Relaxed point defects in InAlO3 (R-3)

Each is one defect in a periodic cell, named by the atoms that it adds and removes. Nearby atoms may have rearranged, and its site needn't be the most stable one. Unless it was free, the lattice is the bulk crystal's, which may come from another functional.

O in place of one In atom (Al16In15O49, charge -2, atomic moments summing to 0.9 μB), loosely relaxed in r2SCAN:
80
Lattice="-5.0954 -8.8255 0 -10.1908 0 0 -5.0954 -2.9418 -9.3442" pbc="T T T"
Al -15.26 -8.828 -9.178
Al -10.136 -8.767 -9.229
Al -12.731 -4.399 -9.151
Al -7.637 -4.448 -9.148
O -10.392 -11.393 -8.339
O -11.158 -10.171 -8.307
O -16.257 -10.116 -8.313
O -13.564 -9.089 -8.308
O -8.53 -9.03 -8.311
O -15.876 -7.317 -8.302
O -10.873 -7.309 -8.281
O -8.657 -5.81 -8.27
O -13.745 -5.724 -8.287
O -6.051 -4.764 -8.335
O -11.038 -4.627 -8.267
O -8.266 -2.869 -8.284
O -13.204 -2.844 -8.334
In -12.82 -7.367 -7.382
In -7.548 -7.413 -7.382
In -10.203 -2.881 -7.397
In -18.096 -10.466 -6.629
In -12.58 -10.439 -6.561
In -10.176 -5.898 -6.595
In -15.311 -5.56 -6.638
O -14.571 -10.374 -5.72
O -17.006 -8.713 -5.72
O -11.89 -8.622 -5.731
O -9.182 -7.501 -5.706
O -14.329 -7.402 -5.729
O -12.083 -5.964 -5.716
O -6.992 -5.998 -5.702
O -9.301 -4.205 -5.711
O -11.7 -3.063 -5.711
O -9.627 -10.305 -5.604
O -14.304 -4.165 -5.597
O -6.654 -3.182 -5.603
Al -15.297 -8.822 -4.863
Al -10.217 -8.807 -4.808
Al -7.656 -4.45 -4.797
Al -12.703 -4.408 -4.808
Al -5.097 -2.938 -4.582
Al -7.652 -7.389 -4.502
Al -12.762 -7.348 -4.507
Al -10.176 -2.935 -4.496
O -8.682 -8.656 -3.558
O -13.783 -8.646 -3.614
O -11.097 -7.572 -3.625
O -6.015 -7.62 -3.602
O -13.328 -5.812 -3.574
O -8.277 -5.832 -3.597
O -11.193 -4.264 -3.612
O -6.113 -4.298 -3.55
O -8.556 -3.197 -3.563
O -3.421 -3.146 -3.556
O -10.78 -1.393 -3.6
O -5.768 -1.395 -3.561
In -10.193 -5.89 -2.769
In -5.08 -5.928 -2.83
In -7.686 -1.463 -2.78
In -2.514 -1.456 -2.791
In -10.19 -8.872 -1.908
In -12.756 -4.404 -1.901
In -7.601 -4.412 -1.88
In -15.286 -8.813 -1.784
O -12.104 -8.9 -1.12
O -7.051 -8.903 -1.077
O -14.36 -7.077 -1.098
O -9.316 -7.144 -1.079
O -6.609 -6.068 -1.054
O -11.703 -6.019 -1.078
O -9.524 -4.505 -1.058
O -4.48 -4.467 -1.062
O -11.835 -2.723 -1.117
O -9.157 -1.634 -1.063
O -6.744 -2.71 -1.026
O -4.064 -1.632 -1.018
Al -12.692 -7.36 -0.168
Al -7.698 -7.374 -0.217
Al -10.2 -2.953 -0.16
Al -5.096 -2.937 -0.15

O in place of one In atom (Al16In15O49, charge -4, atomic moments summing to 0.9 μB), loosely relaxed in r2SCAN:
80
Lattice="-5.0954 -8.8255 0 -10.1908 0 0 -5.0954 -2.9418 -9.3442" pbc="T T T"
Al -15.262 -8.826 -9.214
Al -10.192 -8.841 -9.182
Al -12.726 -4.384 -9.218
Al -7.59 -4.422 -9.179
O -5.956 -4.712 -8.493
O -16.262 -10.143 -8.377
O -11.222 -10.096 -8.395
O -15.891 -7.31 -8.363
O -13.291 -2.864 -8.389
O -8.305 -2.857 -8.398
O -13.626 -9.046 -8.348
O -8.528 -9.049 -8.327
O -10.862 -7.262 -8.304
O -8.614 -5.802 -8.278
O -13.716 -5.73 -8.336
O -11.017 -4.592 -8.313
In -12.823 -7.387 -7.407
In -7.528 -7.441 -7.405
In -10.159 -2.844 -7.397
In -18.143 -10.526 -6.679
In -12.364 -10.48 -6.703
In -15.327 -5.444 -6.711
In -10.176 -5.894 -6.632
O -6.721 -3.773 -6.408
O -14.527 -10.385 -5.771
O -16.994 -8.773 -5.774
O -14.319 -7.383 -5.77
O -12.087 -5.925 -5.754
O -11.846 -8.567 -5.742
O -9.168 -7.489 -5.734
O -6.942 -6.117 -5.733
O -9.317 -4.212 -5.703
O -11.701 -3.059 -5.737
O -9.633 -10.277 -5.585
O -14.293 -4.082 -5.618
Al -15.266 -8.842 -4.946
Al -7.599 -4.415 -4.913
O -6.859 -2.467 -4.859
Al -10.178 -8.753 -4.773
Al -12.705 -4.398 -4.832
Al -12.741 -7.335 -4.554
Al -7.602 -7.394 -4.54
Al -10.176 -2.942 -4.508
Al -5.052 -2.857 -4.48
O -13.739 -8.667 -3.668
O -5.961 -7.642 -3.656
O -8.224 -5.816 -3.663
O -6.064 -4.315 -3.655
O -10.782 -1.393 -3.654
O -8.612 -8.591 -3.577
O -11.08 -7.514 -3.645
O -13.346 -5.809 -3.614
O -11.223 -4.275 -3.644
O -8.688 -3.263 -3.454
O -3.405 -3.132 -3.548
O -5.538 -1.261 -3.374
In -7.586 -1.512 -2.95
In -10.14 -5.857 -2.818
In -5.084 -5.941 -2.828
In -2.513 -1.424 -2.803
In -15.222 -8.866 -1.892
In -12.749 -4.427 -1.914
In -7.611 -4.39 -1.932
In -10.144 -8.81 -1.793
O -12.104 -8.899 -1.155
O -6.599 -6.028 -1.159
O -11.812 -2.738 -1.193
O -6.982 -8.894 -1.126
O -14.367 -7.119 -1.124
O -9.249 -7.093 -1.12
O -11.7 -6.043 -1.117
O -9.532 -4.514 -1.092
O -4.461 -4.495 -1.061
O -6.695 -2.713 -1.086
O -9.103 -1.666 -1.14
O -4.009 -1.643 -1.026
Al -12.712 -7.387 -0.193
Al -7.591 -7.337 -0.193
Al -10.176 -2.958 -0.228
Al -5.065 -2.943 -0.168

Al in place of one O atom (Al17In16O47, charge +3), loosely relaxed in r2SCAN:
80
Lattice="-5.0954 -8.8255 0 -10.1908 0 0 -5.0954 -2.9418 -9.3442" pbc="T T T"
Al -15.266 -8.853 -9.182
Al -10.156 -8.844 -9.168
Al -12.695 -4.387 -9.191
O -11.218 -10.172 -8.292
O -16.322 -10.093 -8.287
O -13.6 -9.092 -8.294
O -8.533 -9.072 -8.3
O -15.86 -7.2 -8.302
O -10.768 -7.241 -8.3
O -13.735 -5.737 -8.341
O -10.998 -4.645 -8.3
O -13.334 -2.871 -8.294
O -8.35 -5.6 -8.164
O -8.234 -3.073 -8.175
In -5.161 -3.217 -7.782
In -7.565 -7.465 -7.461
In -12.721 -7.364 -7.477
In -10.268 -2.868 -7.451
Al -7.663 -4.379 -6.95
In -17.952 -10.356 -6.586
In -12.651 -10.216 -6.561
In -15.16 -5.868 -6.565
In -10.254 -5.943 -6.569
O -6.989 -5.763 -5.852
O -14.598 -10.412 -5.755
O -16.955 -8.612 -5.754
O -11.804 -8.529 -5.762
O -14.238 -7.527 -5.77
O -9.112 -7.484 -5.76
O -12.136 -5.943 -5.754
O -9.153 -4.283 -5.824
O -6.816 -3.195 -5.762
O -9.635 -10.392 -5.742
O -14.372 -4.173 -5.686
O -11.671 -3.084 -5.739
Al -15.264 -8.826 -4.894
Al -10.183 -8.827 -4.871
Al -12.715 -4.41 -4.84
Al -7.65 -7.395 -4.496
Al -12.723 -7.343 -4.502
Al -7.625 -4.416 -4.543
Al -10.178 -2.912 -4.497
Al -5.055 -2.941 -4.536
O -5.974 -7.547 -3.675
O -5.755 -1.408 -3.653
O -13.748 -8.677 -3.646
O -8.68 -8.678 -3.637
O -11.056 -7.573 -3.637
O -8.229 -5.851 -3.588
O -13.333 -5.8 -3.608
O -11.163 -4.257 -3.635
O -6.084 -4.231 -3.562
O -8.571 -3.194 -3.554
O -3.397 -3.167 -3.612
O -10.788 -1.368 -3.64
In -2.522 -1.454 -2.924
In -10.177 -5.898 -2.772
In -5.043 -5.885 -2.772
In -7.644 -1.464 -2.783
In -15.271 -8.811 -1.961
In -10.198 -8.828 -1.953
In -12.701 -4.386 -1.914
In -7.587 -4.424 -1.819
O -12.086 -8.902 -1.07
O -7.029 -8.88 -1.1
O -14.384 -7.14 -1.073
O -11.685 -6.006 -1.066
O -6.561 -6.026 -1.06
O -9.509 -4.563 -1.083
O -6.766 -2.694 -1.07
O -4.097 -1.68 -1.128
O -9.177 -1.606 -1.057
O -9.275 -7.19 -1.025
O -4.405 -4.464 -1.03
O -11.748 -2.669 -1.009
Al -10.069 -3.044 -0.284
Al -12.721 -7.346 -0.2
Al -7.59 -7.31 -0.207
Al -5.151 -2.949 -0.241
Al -2.625 -1.454 -0.14

Al in place of one O atom (Al17In16O47, charge +5), loosely relaxed in r2SCAN:
80
Lattice="-5.0954 -8.8255 0 -10.1908 0 0 -5.0954 -2.9418 -9.3442" pbc="T T T"
Al -15.278 -8.853 -9.177
Al -10.167 -8.841 -9.172
Al -12.764 -4.383 -9.161
O -11.239 -10.212 -8.285
O -16.327 -10.083 -8.259
O -13.606 -9.092 -8.298
O -10.802 -7.258 -8.3
O -15.886 -7.173 -8.274
O -13.863 -5.668 -8.26
O -11.042 -4.683 -8.288
O -8.563 -9.089 -8.245
O -8.379 -5.593 -8.184
O -8.254 -3.115 -8.223
O -13.326 -2.864 -8.241
In -7.601 -7.441 -7.474
In -12.757 -7.335 -7.503
In -10.319 -2.91 -7.477
In -4.966 -2.774 -7.326
Al -7.855 -4.379 -6.958
In -12.756 -10.16 -6.553
In -17.774 -10.25 -6.519
In -10.304 -5.989 -6.546
In -15.157 -5.945 -6.46
O -6.79 -3.206 -6.009
O -6.988 -5.689 -5.938
O -14.651 -10.432 -5.761
O -11.778 -8.537 -5.776
O -14.209 -7.59 -5.756
O -12.187 -5.946 -5.764
O -9.21 -4.292 -5.797
O -9.52 -10.376 -5.66
O -16.913 -8.529 -5.719
O -9.096 -7.473 -5.741
O -14.436 -4.134 -5.717
O -11.685 -3.097 -5.72
Al -15.249 -8.834 -4.836
Al -10.186 -8.803 -4.847
Al -12.709 -4.417 -4.829
Al -7.588 -4.424 -4.568
Al -12.726 -7.356 -4.489
Al -10.178 -2.933 -4.486
Al -7.654 -7.411 -4.445
Al -4.99 -2.92 -4.377
O -5.775 -1.41 -3.655
O -13.745 -8.685 -3.617
O -8.693 -8.681 -3.613
O -11.063 -7.568 -3.634
O -5.968 -7.54 -3.639
O -13.356 -5.793 -3.629
O -8.207 -5.843 -3.598
O -11.163 -4.269 -3.614
O -6.065 -4.218 -3.593
O -8.532 -3.189 -3.603
O -3.367 -3.181 -3.582
O -10.781 -1.379 -3.627
In -2.503 -1.439 -2.919
In -10.174 -5.903 -2.766
In -5.036 -5.89 -2.739
In -7.668 -1.472 -2.746
In -15.282 -8.804 -1.91
In -10.241 -8.818 -1.942
In -12.698 -4.394 -1.891
In -7.605 -4.46 -1.843
O -4.187 -1.714 -1.175
O -7.058 -8.909 -1.093
O -9.517 -4.569 -1.069
O -12.114 -8.912 -1.03
O -9.295 -7.193 -1.024
O -14.389 -7.133 -1.042
O -11.7 -6.01 -1.039
O -6.573 -6.045 -1.045
O -4.425 -4.471 -1.025
O -11.778 -2.657 -0.95
O -6.85 -2.726 -1.037
O -9.223 -1.604 -1.017
Al -10.089 -3.064 -0.293
Al -5.222 -2.973 -0.252
Al -12.738 -7.343 -0.178
Al -7.613 -7.333 -0.221
Al -2.755 -1.469 -0.194

Al in place of one O atom (Al17In16O47, charge +4, atomic moments summing to 0.6 μB), loosely relaxed in r2SCAN:
80
Lattice="-5.0954 -8.8255 0 -10.1908 0 0 -5.0954 -2.9418 -9.3442" pbc="T T T"
Al -15.263 -8.85 -9.19
Al -10.153 -8.844 -9.176
Al -12.717 -4.383 -9.185
O -11.225 -10.189 -8.29
O -16.314 -10.078 -8.275
O -13.599 -9.092 -8.305
O -8.538 -9.078 -8.284
O -15.872 -7.181 -8.297
O -10.779 -7.25 -8.311
O -13.788 -5.701 -8.309
O -11.004 -4.66 -8.302
O -13.297 -2.867 -8.269
O -8.364 -5.592 -8.18
O -8.223 -3.094 -8.19
In -7.585 -7.453 -7.479
In -12.73 -7.351 -7.498
In -5.026 -2.984 -7.511
In -10.293 -2.881 -7.467
Al -7.742 -4.384 -6.95
In -17.862 -10.304 -6.561
In -12.698 -10.177 -6.558
In -10.273 -5.965 -6.563
In -15.156 -5.927 -6.53
O -6.984 -5.743 -5.887
O -6.799 -3.201 -5.855
O -14.613 -10.424 -5.762
O -9.603 -10.412 -5.762
O -11.785 -8.528 -5.784
O -14.218 -7.566 -5.771
O -9.101 -7.487 -5.769
O -12.157 -5.942 -5.772
O -9.176 -4.284 -5.815
O -16.926 -8.58 -5.748
O -14.406 -4.173 -5.713
O -11.676 -3.092 -5.733
Al -15.252 -8.835 -4.87
Al -10.181 -8.826 -4.882
Al -12.711 -4.416 -4.844
Al -7.609 -4.425 -4.553
Al -7.645 -7.405 -4.488
Al -12.716 -7.35 -4.508
Al -10.176 -2.922 -4.497
Al -5.031 -2.938 -4.478
O -8.678 -8.699 -3.655
O -11.05 -7.573 -3.651
O -5.965 -7.543 -3.667
O -5.763 -1.414 -3.678
O -13.739 -8.68 -3.643
O -8.216 -5.858 -3.594
O -13.337 -5.799 -3.627
O -11.16 -4.264 -3.631
O -6.073 -4.226 -3.579
O -8.553 -3.196 -3.576
O -3.386 -3.172 -3.619
O -10.781 -1.375 -3.637
In -2.507 -1.456 -2.926
In -10.175 -5.906 -2.776
In -5.03 -5.887 -2.762
In -7.655 -1.464 -2.77
In -10.21 -8.827 -1.973
In -15.27 -8.805 -1.941
In -12.691 -4.395 -1.916
In -7.589 -4.445 -1.834
O -4.129 -1.697 -1.16
O -12.084 -8.904 -1.061
O -7.041 -8.893 -1.103
O -14.379 -7.138 -1.062
O -11.685 -6.01 -1.059
O -6.557 -6.038 -1.059
O -9.502 -4.569 -1.085
O -6.8 -2.708 -1.064
O -9.277 -7.2 -1.033
O -4.404 -4.467 -1.037
O -11.753 -2.661 -0.993
O -9.193 -1.6 -1.039
Al -10.068 -3.053 -0.3
Al -5.178 -2.961 -0.257
Al -12.72 -7.345 -0.193
Al -7.592 -7.321 -0.219
Al -2.677 -1.461 -0.169

In in place of one O atom (Al16In17O47, charge +1), loosely relaxed in r2SCAN:
80
Lattice="-5.0954 -8.8255 0 -10.1908 0 0 -5.0954 -2.9418 -9.3442" pbc="T T T"
Al -15.248 -8.864 -9.198
Al -10.177 -8.84 -9.203
Al -12.704 -4.375 -9.184
O -8.768 -5.696 -8.536
O -10.854 -7.27 -8.356
O -8.314 -2.985 -8.352
O -16.295 -10.096 -8.3
O -11.238 -10.115 -8.288
O -13.599 -9.091 -8.301
O -8.524 -9.034 -8.315
O -15.766 -7.296 -8.339
O -13.764 -5.709 -8.303
O -11.071 -4.612 -8.302
O -13.237 -2.824 -8.291
In -5.034 -3.087 -7.762
In -7.56 -7.363 -7.557
In -12.739 -7.366 -7.474
In -10.24 -2.892 -7.447
In -7.251 -4.61 -7.105
In -17.866 -10.27 -6.592
In -12.633 -10.243 -6.567
In -10.221 -5.92 -6.643
In -15.183 -5.971 -6.494
O -14.58 -10.428 -5.758
O -9.565 -10.366 -5.75
O -11.781 -8.538 -5.779
O -12.119 -5.947 -5.772
O -9.178 -4.282 -5.75
O -16.904 -8.602 -5.714
O -14.2 -7.589 -5.736
O -9.1 -7.431 -5.747
O -14.391 -4.198 -5.689
O -11.678 -3.08 -5.749
O -6.757 -3.092 -5.563
O -6.695 -5.851 -5.193
Al -10.151 -8.79 -4.901
Al -12.734 -4.413 -4.867
Al -15.242 -8.876 -4.846
Al -12.715 -7.361 -4.509
Al -7.588 -7.324 -4.47
Al -7.615 -4.389 -4.478
Al -10.168 -2.962 -4.515
Al -5.084 -2.915 -4.54
O -8.67 -8.622 -3.663
O -11.066 -7.542 -3.654
O -5.738 -1.343 -3.682
O -13.716 -8.712 -3.632
O -13.372 -5.816 -3.638
O -11.218 -4.253 -3.634
O -3.403 -3.158 -3.641
O -10.772 -1.431 -3.639
O -5.945 -7.676 -3.546
O -8.275 -5.818 -3.463
O -8.608 -3.187 -3.51
O -6.095 -4.103 -3.399
In -2.529 -1.417 -3.007
In -10.212 -5.861 -2.777
In -5.111 -5.883 -2.842
In -7.619 -1.498 -2.785
In -10.226 -8.774 -2.004
In -15.272 -8.834 -1.912
In -12.752 -4.37 -1.928
In -7.587 -4.45 -1.766
O -4.17 -1.665 -1.331
O -7.069 -8.911 -1.153
O -12.099 -8.891 -1.097
O -6.583 -6.092 -1.083
O -11.707 -5.995 -1.086
O -9.518 -4.547 -1.109
O -4.475 -4.512 -1.107
O -14.382 -7.155 -1.05
O -9.298 -7.171 -1.045
O -11.78 -2.678 -0.961
O -6.796 -2.686 -1.048
O -9.185 -1.613 -1.024
Al -10.079 -3.06 -0.265
Al -5.154 -2.96 -0.269
Al -7.624 -7.361 -0.194
Al -12.711 -7.331 -0.204
Al -2.79 -1.454 -0.245

In in place of one O atom (Al16In17O47, charge +3), loosely relaxed in r2SCAN:
80
Lattice="-5.0954 -8.8255 0 -10.1908 0 0 -5.0954 -2.9418 -9.3442" pbc="T T T"
Al -10.194 -8.862 -9.162
Al -15.288 -8.838 -9.162
Al -12.719 -4.402 -9.171
O -8.376 -2.958 -8.399
O -11.26 -10.185 -8.25
O -16.32 -10.087 -8.26
O -13.627 -9.061 -8.278
O -8.569 -9.11 -8.269
O -10.789 -7.272 -8.293
O -15.917 -7.167 -8.253
O -13.801 -5.711 -8.275
O -8.558 -5.691 -8.313
O -11.042 -4.66 -8.287
O -13.263 -2.871 -8.256
In -7.644 -7.459 -7.476
In -12.705 -7.341 -7.485
In -4.97 -2.955 -7.526
In -10.27 -2.904 -7.442
In -7.223 -4.356 -7.169
In -10.239 -5.896 -6.558
In -17.822 -10.291 -6.54
In -12.726 -10.156 -6.522
In -15.122 -5.959 -6.474
O -11.774 -8.521 -5.758
O -9.109 -7.464 -5.778
O -12.148 -5.939 -5.757
O -9.168 -4.241 -5.782
O -14.638 -10.416 -5.739
O -9.567 -10.398 -5.748
O -16.922 -8.58 -5.733
O -14.195 -7.601 -5.741
O -6.939 -5.88 -5.681
O -14.42 -4.175 -5.688
O -11.686 -3.099 -5.715
O -6.783 -3.019 -5.541
Al -10.167 -8.806 -4.877
Al -15.258 -8.843 -4.841
Al -12.737 -4.416 -4.825
Al -12.714 -7.359 -4.485
Al -7.624 -7.34 -4.495
Al -7.677 -4.387 -4.543
Al -10.185 -2.938 -4.482
Al -5.11 -2.93 -4.469
O -8.677 -8.642 -3.666
O -13.736 -8.704 -3.615
O -11.059 -7.552 -3.635
O -5.96 -7.567 -3.634
O -13.366 -5.811 -3.621
O -8.26 -5.831 -3.551
O -11.203 -4.26 -3.609
O -3.427 -3.175 -3.608
O -10.797 -1.386 -3.629
O -5.735 -1.366 -3.635
O -6.117 -4.237 -3.509
O -8.615 -3.196 -3.49
In -2.547 -1.436 -2.988
In -7.637 -1.49 -2.752
In -10.203 -5.88 -2.747
In -5.063 -5.892 -2.74
In -10.225 -8.798 -1.964
In -15.293 -8.83 -1.927
In -12.732 -4.375 -1.903
In -7.618 -4.465 -1.798
O -7.078 -8.901 -1.161
O -4.19 -1.713 -1.231
O -12.1 -8.91 -1.057
O -14.406 -7.167 -1.032
O -9.318 -7.149 -1.047
O -6.599 -6.072 -1.028
O -11.727 -5.994 -1.032
O -9.544 -4.545 -1.036
O -4.445 -4.505 -1.038
O -11.79 -2.665 -0.985
O -6.809 -2.729 -1.026
O -9.213 -1.595 -0.988
Al -10.109 -3.032 -0.253
Al -2.766 -1.453 -0.253
Al -12.73 -7.352 -0.183
Al -7.658 -7.358 -0.186
Al -5.158 -2.978 -0.21

In in place of one O atom (Al16In17O47, charge +5), loosely relaxed in r2SCAN:
80
Lattice="-5.0954 -8.8255 0 -10.1908 0 0 -5.0954 -2.9418 -9.3442" pbc="T T T"
Al -15.269 -8.855 -9.195
Al -10.172 -8.872 -9.199
Al -12.728 -4.397 -9.171
O -8.489 -5.722 -8.396
O -8.331 -3.032 -8.444
O -11.258 -10.269 -8.28
O -16.312 -10.065 -8.263
O -8.587 -9.151 -8.252
O -13.604 -9.09 -8.309
O -10.783 -7.286 -8.319
O -15.915 -7.099 -8.252
O -13.837 -5.677 -8.276
O -11.011 -4.688 -8.291
O -13.254 -2.879 -8.247
In -12.723 -7.334 -7.552
In -7.627 -7.5 -7.522
In -10.3 -2.909 -7.492
In -4.883 -2.729 -7.347
In -7.616 -4.396 -7.064
In -10.307 -5.966 -6.553
In -17.718 -10.262 -6.516
In -12.741 -10.104 -6.529
In -15.091 -5.996 -6.451
O -14.632 -10.46 -5.783
O -11.718 -8.5 -5.811
O -14.16 -7.655 -5.789
O -9.058 -7.436 -5.794
O -12.201 -5.94 -5.795
O -14.452 -4.14 -5.765
O -6.679 -3.05 -5.779
O -9.46 -10.35 -5.668
O -16.879 -8.536 -5.747
O -6.884 -5.813 -5.717
O -9.222 -4.303 -5.715
O -11.67 -3.119 -5.73
Al -15.228 -8.852 -4.85
Al -10.143 -8.775 -4.877
Al -12.721 -4.421 -4.847
Al -12.705 -7.363 -4.51
Al -7.6 -7.349 -4.491
Al -7.618 -4.414 -4.495
Al -10.17 -2.958 -4.488
Al -5.058 -2.917 -4.426
O -8.671 -8.627 -3.664
O -5.931 -7.556 -3.658
O -11.046 -7.541 -3.664
O -13.369 -5.807 -3.666
O -10.773 -1.391 -3.661
O -5.763 -1.372 -3.684
O -13.715 -8.711 -3.644
O -11.186 -4.271 -3.613
O -3.398 -3.193 -3.635
O -8.207 -5.843 -3.54
O -6.077 -4.208 -3.535
O -8.56 -3.187 -3.541
In -2.526 -1.431 -3.052
In -10.175 -5.888 -2.763
In -5.036 -5.896 -2.751
In -7.637 -1.482 -2.74
In -10.228 -8.806 -1.988
In -15.279 -8.823 -1.944
In -12.705 -4.381 -1.921
In -7.592 -4.474 -1.789
O -4.203 -1.741 -1.294
O -7.068 -8.912 -1.2
O -14.385 -7.167 -1.053
O -9.312 -7.176 -1.053
O -4.423 -4.512 -1.054
O -12.084 -8.914 -1.046
O -6.574 -6.083 -1.033
O -11.713 -5.991 -1.031
O -9.521 -4.563 -1.045
O -11.755 -2.652 -1
O -6.82 -2.734 -1.022
O -9.205 -1.591 -1.012
Al -10.084 -3.042 -0.301
Al -2.774 -1.474 -0.346
Al -12.727 -7.359 -0.197
Al -7.639 -7.377 -0.24
Al -5.162 -2.992 -0.248

In in place of one O atom (Al16In17O47, charge +4, atomic moments summing to 0.7 μB), loosely relaxed in r2SCAN:
80
Lattice="-5.0954 -8.8255 0 -10.1908 0 0 -5.0954 -2.9418 -9.3442" pbc="T T T"
Al -10.175 -8.872 -9.189
Al -15.274 -8.847 -9.184
Al -12.72 -4.4 -9.179
O -8.521 -5.703 -8.356
O -8.351 -2.993 -8.433
O -11.254 -10.236 -8.265
O -16.309 -10.084 -8.272
O -13.608 -9.075 -8.299
O -8.568 -9.131 -8.274
O -10.775 -7.283 -8.314
O -15.91 -7.145 -8.265
O -13.816 -5.697 -8.283
O -11.025 -4.675 -8.3
O -13.258 -2.877 -8.259
In -7.632 -7.479 -7.508
In -12.702 -7.334 -7.525
In -10.272 -2.913 -7.473
In -4.93 -2.859 -7.426
In -7.389 -4.367 -7.13
In -10.253 -5.92 -6.57
In -17.765 -10.28 -6.543
In -12.734 -10.124 -6.529
In -15.107 -5.985 -6.481
O -14.632 -10.434 -5.766
O -16.895 -8.561 -5.75
O -11.74 -8.51 -5.79
O -14.169 -7.626 -5.772
O -9.078 -7.451 -5.794
O -12.158 -5.94 -5.786
O -9.156 -4.264 -5.789
O -9.512 -10.379 -5.725
O -6.9 -5.853 -5.702
O -14.437 -4.163 -5.737
O -11.668 -3.111 -5.733
O -6.726 -3.023 -5.635
Al -15.238 -8.847 -4.853
Al -10.147 -8.791 -4.887
Al -12.72 -4.421 -4.849
Al -12.7 -7.362 -4.505
Al -7.606 -7.345 -4.503
Al -7.641 -4.397 -4.531
Al -10.171 -2.944 -4.493
Al -5.082 -2.922 -4.453
O -8.668 -8.636 -3.675
O -5.941 -7.564 -3.653
O -11.045 -7.548 -3.656
O -13.36 -5.808 -3.655
O -10.78 -1.389 -3.652
O -5.74 -1.368 -3.663
O -13.72 -8.708 -3.637
O -8.229 -5.835 -3.558
O -11.185 -4.267 -3.626
O -3.408 -3.186 -3.636
O -6.093 -4.224 -3.525
O -8.584 -3.191 -3.526
In -2.532 -1.436 -3.03
In -10.182 -5.885 -2.763
In -5.043 -5.897 -2.756
In -7.633 -1.487 -2.752
In -10.221 -8.803 -1.983
In -15.28 -8.829 -1.94
In -12.714 -4.382 -1.922
In -7.598 -4.475 -1.803
O -4.192 -1.73 -1.272
O -7.067 -8.911 -1.188
O -12.088 -8.915 -1.06
O -14.39 -7.168 -1.052
O -9.308 -7.164 -1.057
O -9.526 -4.555 -1.05
O -4.429 -4.511 -1.056
O -6.58 -6.083 -1.034
O -11.713 -5.995 -1.042
O -11.769 -2.665 -1
O -6.811 -2.735 -1.032
O -9.204 -1.596 -1.009
Al -10.092 -3.039 -0.286
Al -2.766 -1.468 -0.31
Al -12.722 -7.358 -0.199
Al -7.644 -7.373 -0.218
Al -5.156 -2.988 -0.24
